Relaxed structures from a DFT study of SiH4 adsorbed on bare 4H-SiC(11-20)

They can include metastable forms and reference structures, such as a clean host or a free molecule. Learned potentials proposed many of the starting structures, and made any amorphous part.

A slab (C56H4Si57), relaxed in r2SCAN+rVV10 with the first 48 atoms held:
117
Lattice="10.6518 0 0 0 10.0683 0 0 0 26" pbc="T T F"
C 5.322 3.176 5
C 10.648 3.176 5
C 0.009 8.21 5
C 5.334 8.21 5
C 3.58 0.685 5.093
C 8.906 0.686 5.093
C 1.751 5.72 5.093
C 7.077 5.72 5.093
Si 0.177 4.915 5.233
Si 5.503 4.915 5.233
Si 5.154 9.95 5.233
Si 10.48 9.95 5.233
Si 3.742 2.418 5.278
Si 9.068 2.418 5.278
Si 1.589 7.452 5.278
Si 6.915 7.453 5.278
Si 2.654 0.008 6.533
Si 7.98 0.009 6.532
C 0.896 0.635 6.545
C 6.222 0.635 6.545
Si 0.884 2.519 6.497
Si 6.21 2.519 6.497
Si 2.677 5.043 6.533
Si 8.003 5.043 6.533
C 4.435 5.669 6.545
C 9.761 5.669 6.545
Si 4.447 7.553 6.497
Si 9.773 7.553 6.497
C 2.646 3.164 6.559
C 7.971 3.164 6.558
C 2.685 8.198 6.559
C 8.011 8.198 6.559
C 3.536 0.614 8.109
C 8.862 0.615 8.109
Si 3.553 2.506 8.117
Si 8.879 2.507 8.117
C 0.009 3.133 8.095
C 5.335 3.133 8.095
Si 0.018 5.021 8.114
Si 5.344 5.021 8.114
C 1.795 5.648 8.109
C 7.121 5.649 8.109
Si 1.778 7.54 8.117
Si 7.104 7.542 8.118
C 5.322 8.167 8.096
C 10.648 8.167 8.095
Si 5.313 10.055 8.114
Si 10.639 10.055 8.114
C 0.888 0.616 9.645
C 6.209 0.616 9.645
Si 0.883 2.509 9.646
Si 6.21 2.504 9.645
C 2.66 3.143 9.647
Si 2.666 5.029 9.643
Si 7.995 5.03 9.643
C 4.442 5.653 9.636
C 9.77 5.651 9.645
Si 9.774 7.547 9.645
Si 4.449 7.552 9.643
C 2.671 8.177 9.644
C 7.999 8.177 9.645
Si 2.666 10.064 9.647
Si 7.987 10.065 9.645
C 7.986 3.143 9.652
C 3.542 0.613 11.18
C 8.866 0.61 11.18
Si 3.544 2.497 11.178
Si 8.883 2.497 11.179
C 0.011 3.131 11.201
C 5.322 3.141 11.209
Si 0.015 5.02 11.175
Si 5.345 5.028 11.154
C 1.789 5.649 11.175
C 7.119 5.647 11.178
Si 1.778 7.544 11.173
Si 7.103 7.545 11.174
C 5.325 8.172 11.183
C 10.648 8.166 11.195
Si 5.322 10.062 11.198
Si 10.643 10.055 11.179
C 0.913 0.631 12.747
C 6.211 0.623 12.741
Si 6.225 2.483 12.741
C 2.654 3.169 12.734
C 7.967 3.156 12.745
Si 2.663 5.046 12.746
C 4.417 5.676 12.696
C 9.757 5.665 12.747
C 2.69 8.197 12.728
C 8.008 8.19 12.736
Si 2.679 0.011 12.765
Si 7.972 0.007 12.758
Si 0.881 2.514 12.803
Si 8 5.035 12.751
Si 4.46 7.575 12.783
Si 9.771 7.55 12.795
Si 9.056 2.409 14.046
Si 5.476 5.026 14.008
Si 1.598 7.45 14.008
Si 6.9 7.452 14.021
Si 10.489 9.941 14.046
Si 3.667 2.402 14.066
Si 0.176 4.913 14.059
C 3.629 0.682 14.172
C 8.921 0.67 14.183
C 1.755 5.713 14.196
C 7.085 5.705 14.205
C 10.641 3.175 14.297
C 0.016 8.201 14.286
C 5.32 8.179 14.276
Si 5.3 9.998 14.309
C 5.299 3.238 14.359
H 6.072 0.445 15.467
H 7.633 2.773 15.791
Si 6.167 3.056 16.027
H 6.096 4.358 16.735
H 5.574 2.024 16.899

A slab (C56H4Si57), relaxed in r2SCAN+rVV10 with the first 48 atoms held:
117
Lattice="10.6518 0 0 0 10.0683 0 0 0 26" pbc="T T F"
C 5.322 3.176 5
C 10.648 3.176 5
C 0.009 8.21 5
C 5.334 8.21 5
C 3.58 0.685 5.093
C 8.906 0.686 5.093
C 1.751 5.72 5.093
C 7.077 5.72 5.093
Si 0.177 4.915 5.233
Si 5.503 4.915 5.233
Si 5.154 9.95 5.233
Si 10.48 9.95 5.233
Si 3.742 2.418 5.278
Si 9.068 2.418 5.278
Si 1.589 7.452 5.278
Si 6.915 7.453 5.278
Si 2.654 0.008 6.533
Si 7.98 0.009 6.532
C 0.896 0.635 6.545
C 6.222 0.635 6.545
Si 0.884 2.519 6.497
Si 6.21 2.519 6.497
Si 2.677 5.043 6.533
Si 8.003 5.043 6.533
C 4.435 5.669 6.545
C 9.761 5.669 6.545
Si 4.447 7.553 6.497
Si 9.773 7.553 6.497
C 2.646 3.164 6.559
C 7.971 3.164 6.558
C 2.685 8.198 6.559
C 8.011 8.198 6.559
C 3.536 0.614 8.109
C 8.862 0.615 8.109
Si 3.553 2.506 8.117
Si 8.879 2.507 8.117
C 0.009 3.133 8.095
C 5.335 3.133 8.095
Si 0.018 5.021 8.114
Si 5.344 5.021 8.114
C 1.795 5.648 8.109
C 7.121 5.649 8.109
Si 1.778 7.54 8.117
Si 7.104 7.542 8.118
C 5.322 8.167 8.096
C 10.648 8.167 8.095
Si 5.313 10.055 8.114
Si 10.639 10.055 8.114
C 0.884 0.616 9.646
C 6.214 0.618 9.642
Si 0.885 2.513 9.644
Si 6.207 2.515 9.644
C 2.663 3.139 9.648
C 7.984 3.143 9.643
Si 2.668 5.026 9.645
Si 7.994 5.03 9.644
C 4.444 5.652 9.645
C 9.771 5.651 9.643
Si 4.446 7.544 9.645
Si 9.774 7.545 9.643
C 2.671 8.178 9.649
C 7.997 8.178 9.645
Si 2.66 10.065 9.644
Si 7.991 10.064 9.645
C 3.554 0.623 11.186
C 8.857 0.613 11.185
Si 3.551 2.525 11.195
Si 8.877 2.507 11.173
C 0.006 3.131 11.188
C 5.334 3.137 11.188
Si 0.016 5.018 11.174
Si 5.344 5.022 11.177
C 1.794 5.643 11.181
C 7.12 5.648 11.179
Si 1.772 7.533 11.174
Si 7.104 7.539 11.173
C 5.322 8.165 11.198
C 10.645 8.166 11.19
Si 5.321 10.051 11.165
Si 10.637 10.054 11.18
C 0.898 0.631 12.737
C 6.21 0.647 12.737
C 2.658 3.143 12.735
C 7.966 3.158 12.727
C 9.758 5.667 12.741
C 2.68 8.194 12.735
C 8.003 8.199 12.731
Si 2.644 10.066 12.692
Si 7.99 0.01 12.77
Si 0.891 2.523 12.781
Si 6.196 2.533 12.789
Si 2.675 5.027 12.76
Si 8.003 5.037 12.754
C 4.435 5.663 12.752
Si 4.441 7.543 12.793
Si 9.769 7.552 12.787
Si 9.065 2.418 14.009
Si 1.582 7.45 14.038
Si 6.919 7.445 14.016
Si 5.187 9.944 14.031
Si 0.179 4.915 14.053
Si 5.503 4.88 14.061
Si 10.525 9.96 14.119
C 8.924 0.684 14.203
C 1.755 5.714 14.201
C 7.067 5.714 14.189
C 3.539 0.639 14.27
Si 3.592 2.559 14.273
C 5.31 3.142 14.27
C 10.644 3.176 14.274
C 5.334 8.217 14.302
C 10.644 8.198 14.271
H 1.106 0.428 15.534
H 2.851 2.948 15.5
Si 2.593 0.025 15.72
H 2.485 8.59 15.75
H 3.006 0.539 17.042

A slab (C56H4Si57), relaxed in r2SCAN+rVV10 with the first 48 atoms held:
117
Lattice="10.6518 0 0 0 10.0683 0 0 0 26" pbc="T T F"
C 5.322 3.176 5
C 10.648 3.176 5
C 0.009 8.21 5
C 5.334 8.21 5
C 3.58 0.685 5.093
C 8.906 0.686 5.093
C 1.751 5.72 5.093
C 7.077 5.72 5.093
Si 0.177 4.915 5.233
Si 5.503 4.915 5.233
Si 5.154 9.95 5.233
Si 10.48 9.95 5.233
Si 3.742 2.418 5.278
Si 9.068 2.418 5.278
Si 1.589 7.452 5.278
Si 6.915 7.453 5.278
Si 2.654 0.008 6.533
Si 7.98 0.009 6.532
C 0.896 0.635 6.545
C 6.222 0.635 6.545
Si 0.884 2.519 6.497
Si 6.21 2.519 6.497
Si 2.677 5.043 6.533
Si 8.003 5.043 6.533
C 4.435 5.669 6.545
C 9.761 5.669 6.545
Si 4.447 7.553 6.497
Si 9.773 7.553 6.497
C 2.646 3.164 6.559
C 7.971 3.164 6.558
C 2.685 8.198 6.559
C 8.011 8.198 6.559
C 3.536 0.614 8.109
C 8.862 0.615 8.109
Si 3.553 2.506 8.117
Si 8.879 2.507 8.117
C 0.009 3.133 8.095
C 5.335 3.133 8.095
Si 0.018 5.021 8.114
Si 5.344 5.021 8.114
C 1.795 5.648 8.109
C 7.121 5.649 8.109
Si 1.778 7.54 8.117
Si 7.104 7.542 8.118
C 5.322 8.167 8.096
C 10.648 8.167 8.095
Si 5.313 10.055 8.114
Si 10.639 10.055 8.114
C 0.887 0.617 9.645
C 6.21 0.616 9.645
Si 0.884 2.512 9.644
Si 6.208 2.51 9.644
C 2.66 3.143 9.645
C 7.985 3.144 9.644
Si 2.669 5.03 9.645
Si 7.994 5.031 9.645
C 4.445 5.651 9.645
C 9.771 5.651 9.645
Si 4.448 7.547 9.646
Si 9.774 7.547 9.645
C 2.671 8.177 9.645
C 7.998 8.178 9.646
Si 2.664 10.064 9.647
Si 7.987 10.065 9.644
C 3.536 0.614 11.182
C 8.865 0.614 11.18
Si 3.553 2.505 11.174
Si 8.881 2.507 11.168
C 0.01 3.133 11.194
C 5.334 3.133 11.193
Si 0.019 5.022 11.174
Si 5.343 5.021 11.175
C 1.795 5.648 11.182
C 7.12 5.649 11.18
Si 1.779 7.541 11.174
Si 7.101 7.541 11.173
C 5.321 8.168 11.194
C 10.648 8.167 11.197
Si 5.315 10.057 11.183
Si 10.641 10.055 11.176
Si 7.975 0.009 12.749
C 0.898 0.635 12.748
C 6.219 0.629 12.739
C 2.646 3.163 12.734
C 7.971 3.164 12.726
C 4.435 5.667 12.745
C 9.759 5.669 12.744
C 2.684 8.198 12.732
C 8.008 8.196 12.736
Si 2.664 0.011 12.766
Si 0.887 2.518 12.792
Si 6.21 2.512 12.786
Si 2.678 5.042 12.759
Si 8.001 5.043 12.755
Si 4.449 7.554 12.796
Si 9.769 7.553 12.794
Si 3.738 2.412 14.019
Si 9.069 2.423 14
Si 6.903 7.445 14.012
Si 1.588 7.456 14.011
Si 0.175 4.917 14.053
Si 5.505 4.911 14.054
Si 5.199 9.97 14.128
Si 10.478 9.951 14.054
C 3.591 0.681 14.2
C 8.899 0.689 14.204
C 1.747 5.723 14.198
C 7.08 5.712 14.201
C 5.324 3.171 14.289
C 10.647 3.177 14.289
C 0.005 8.213 14.295
C 5.327 8.203 14.289
H 6.152 0.627 15.435
H 7.653 8.944 16.302
Si 6.836 0.044 16.68
H 7.619 1.171 17.224
H 5.705 9.737 17.556

A slab (C56H4Si57), relaxed in r2SCAN+rVV10 with the first 48 atoms held:
117
Lattice="10.6518 0 0 0 10.0683 0 0 0 26" pbc="T T F"
C 5.322 3.176 5
C 10.648 3.176 5
C 0.009 8.21 5
C 5.334 8.21 5
C 3.58 0.685 5.093
C 8.906 0.686 5.093
C 1.751 5.72 5.093
C 7.077 5.72 5.093
Si 0.177 4.915 5.233
Si 5.503 4.915 5.233
Si 5.154 9.95 5.233
Si 10.48 9.95 5.233
Si 3.742 2.418 5.278
Si 9.068 2.418 5.278
Si 1.589 7.452 5.278
Si 6.915 7.453 5.278
Si 2.654 0.008 6.533
Si 7.98 0.009 6.532
C 0.896 0.635 6.545
C 6.222 0.635 6.545
Si 0.884 2.519 6.497
Si 6.21 2.519 6.497
Si 2.677 5.043 6.533
Si 8.003 5.043 6.533
C 4.435 5.669 6.545
C 9.761 5.669 6.545
Si 4.447 7.553 6.497
Si 9.773 7.553 6.497
C 2.646 3.164 6.559
C 7.971 3.164 6.558
C 2.685 8.198 6.559
C 8.011 8.198 6.559
C 3.536 0.614 8.109
C 8.862 0.615 8.109
Si 3.553 2.506 8.117
Si 8.879 2.507 8.117
C 0.009 3.133 8.095
C 5.335 3.133 8.095
Si 0.018 5.021 8.114
Si 5.344 5.021 8.114
C 1.795 5.648 8.109
C 7.121 5.649 8.109
Si 1.778 7.54 8.117
Si 7.104 7.542 8.118
C 5.322 8.167 8.096
C 10.648 8.167 8.095
Si 5.313 10.055 8.114
Si 10.639 10.055 8.114
C 0.884 0.616 9.645
C 6.212 0.617 9.645
Si 0.882 2.51 9.644
Si 6.21 2.512 9.644
C 2.659 3.143 9.644
C 7.986 3.144 9.646
Si 2.668 5.03 9.645
Si 7.995 5.031 9.645
C 4.445 5.651 9.645
C 9.771 5.652 9.645
Si 4.448 7.546 9.646
Si 9.774 7.547 9.646
C 2.671 8.177 9.646
C 7.997 8.178 9.646
Si 2.661 10.064 9.645
Si 7.99 10.065 9.647
C 3.539 0.614 11.18
C 8.862 0.614 11.182
Si 3.555 2.507 11.168
Si 8.879 2.505 11.174
C 0.008 3.133 11.193
C 5.336 3.133 11.194
Si 0.017 5.021 11.175
Si 5.345 5.022 11.175
C 1.794 5.648 11.18
C 7.121 5.649 11.182
Si 1.775 7.541 11.173
Si 7.105 7.542 11.174
C 5.322 8.167 11.197
C 10.647 8.167 11.194
Si 5.315 10.055 11.176
Si 10.641 10.057 11.183
Si 2.649 0.009 12.75
C 0.892 0.629 12.739
C 6.224 0.635 12.749
C 2.645 3.164 12.726
C 7.972 3.163 12.735
C 4.433 5.669 12.744
C 9.761 5.667 12.746
C 2.682 8.196 12.736
C 8.01 8.198 12.732
Si 7.99 0.011 12.766
Si 0.883 2.512 12.786
Si 6.213 2.518 12.792
Si 2.675 5.043 12.755
Si 8.004 5.042 12.759
Si 4.443 7.553 12.794
Si 9.775 7.554 12.796
Si 3.743 2.423 14
Si 9.064 2.412 14.019
Si 1.577 7.445 14.013
Si 6.914 7.456 14.012
Si 0.179 4.91 14.054
Si 5.501 4.917 14.053
Si 5.152 9.951 14.054
Si 10.525 9.97 14.128
C 3.572 0.688 14.205
C 8.916 0.68 14.2
C 1.754 5.712 14.201
C 7.073 5.722 14.198
C 5.321 3.177 14.289
C 10.65 3.171 14.29
C 0.001 8.203 14.289
C 5.33 8.213 14.295
H 0.822 0.63 15.436
H 2.32 8.942 16.302
Si 1.501 0.041 16.682
H 2.283 1.167 17.229
H 0.368 9.732 17.553

A slab (C56H4Si57), relaxed in r2SCAN+rVV10 with the first 48 atoms held:
117
Lattice="10.6518 0 0 0 10.0683 0 0 0 26" pbc="T T F"
C 5.322 3.176 5
C 10.648 3.176 5
C 0.009 8.21 5
C 5.334 8.21 5
C 3.58 0.685 5.093
C 8.906 0.686 5.093
C 1.751 5.72 5.093
C 7.077 5.72 5.093
Si 0.177 4.915 5.233
Si 5.503 4.915 5.233
Si 5.154 9.95 5.233
Si 10.48 9.95 5.233
Si 3.742 2.418 5.278
Si 9.068 2.418 5.278
Si 1.589 7.452 5.278
Si 6.915 7.453 5.278
Si 2.654 0.008 6.533
Si 7.98 0.009 6.532
C 0.896 0.635 6.545
C 6.222 0.635 6.545
Si 0.884 2.519 6.497
Si 6.21 2.519 6.497
Si 2.677 5.043 6.533
Si 8.003 5.043 6.533
C 4.435 5.669 6.545
C 9.761 5.669 6.545
Si 4.447 7.553 6.497
Si 9.773 7.553 6.497
C 2.646 3.164 6.559
C 7.971 3.164 6.558
C 2.685 8.198 6.559
C 8.011 8.198 6.559
C 3.536 0.614 8.109
C 8.862 0.615 8.109
Si 3.553 2.506 8.117
Si 8.879 2.507 8.117
C 0.009 3.133 8.095
C 5.335 3.133 8.095
Si 0.018 5.021 8.114
Si 5.344 5.021 8.114
C 1.795 5.648 8.109
C 7.121 5.649 8.109
Si 1.778 7.54 8.117
Si 7.104 7.542 8.118
C 5.322 8.167 8.096
C 10.648 8.167 8.095
Si 5.313 10.055 8.114
Si 10.639 10.055 8.114
C 0.887 0.617 9.643
C 6.213 0.618 9.645
Si 0.883 2.511 9.643
Si 6.211 2.51 9.644
C 2.661 3.143 9.645
C 7.986 3.144 9.649
Si 2.666 5.029 9.645
Si 7.997 5.032 9.644
C 4.443 5.652 9.642
C 9.773 5.651 9.647
Si 4.45 7.549 9.645
Si 9.773 7.547 9.644
C 2.673 8.177 9.643
C 7.995 8.174 9.648
Si 2.663 10.063 9.644
Si 7.989 10.061 9.645
C 3.537 0.614 11.179
C 8.863 0.609 11.181
Si 3.553 2.504 11.173
Si 8.885 2.499 11.174
C 0.012 3.132 11.189
C 5.336 3.131 11.197
Si 0.02 5.02 11.18
Si 5.336 5.017 11.165
C 1.8 5.647 11.185
C 7.104 5.658 11.186
Si 1.78 7.541 11.173
Si 7.106 7.559 11.195
C -0.001 8.165 11.188
C 5.324 8.171 11.188
Si 5.314 10.057 11.177
Si 10.641 10.053 11.174
C 0.899 0.633 12.741
C 2.654 3.165 12.731
C 7.977 3.159 12.735
Si 8.013 5.032 12.691
C 4.447 5.681 12.737
C 9.759 5.665 12.738
C 2.692 8.192 12.727
C 8 8.178 12.736
Si 2.654 0.003 12.754
C 6.223 0.629 12.752
Si 0.888 2.518 12.786
Si 6.217 2.51 12.793
Si 2.668 5.045 12.77
Si 4.462 7.567 12.789
Si 9.766 7.557 12.781
Si 7.983 10.061 12.76
Si 3.739 2.411 14.016
Si 9.075 2.416 14.039
Si 5.47 4.91 14.031
Si 1.592 7.452 14.009
Si 0.134 4.925 14.118
Si 5.154 9.914 14.061
Si 10.478 9.95 14.053
C 3.59 0.68 14.189
C 8.902 0.68 14.201
C 1.734 5.718 14.202
C 0.013 3.164 14.271
C 5.323 3.183 14.302
C 7.118 5.674 14.269
Si 7.065 7.594 14.273
C 0.013 8.21 14.274
C 5.348 8.177 14.27
H 9.548 5.463 15.539
H 7.807 7.985 15.501
H 8.173 3.552 15.74
Si 8.063 5.056 15.719
H 7.642 5.559 17.044
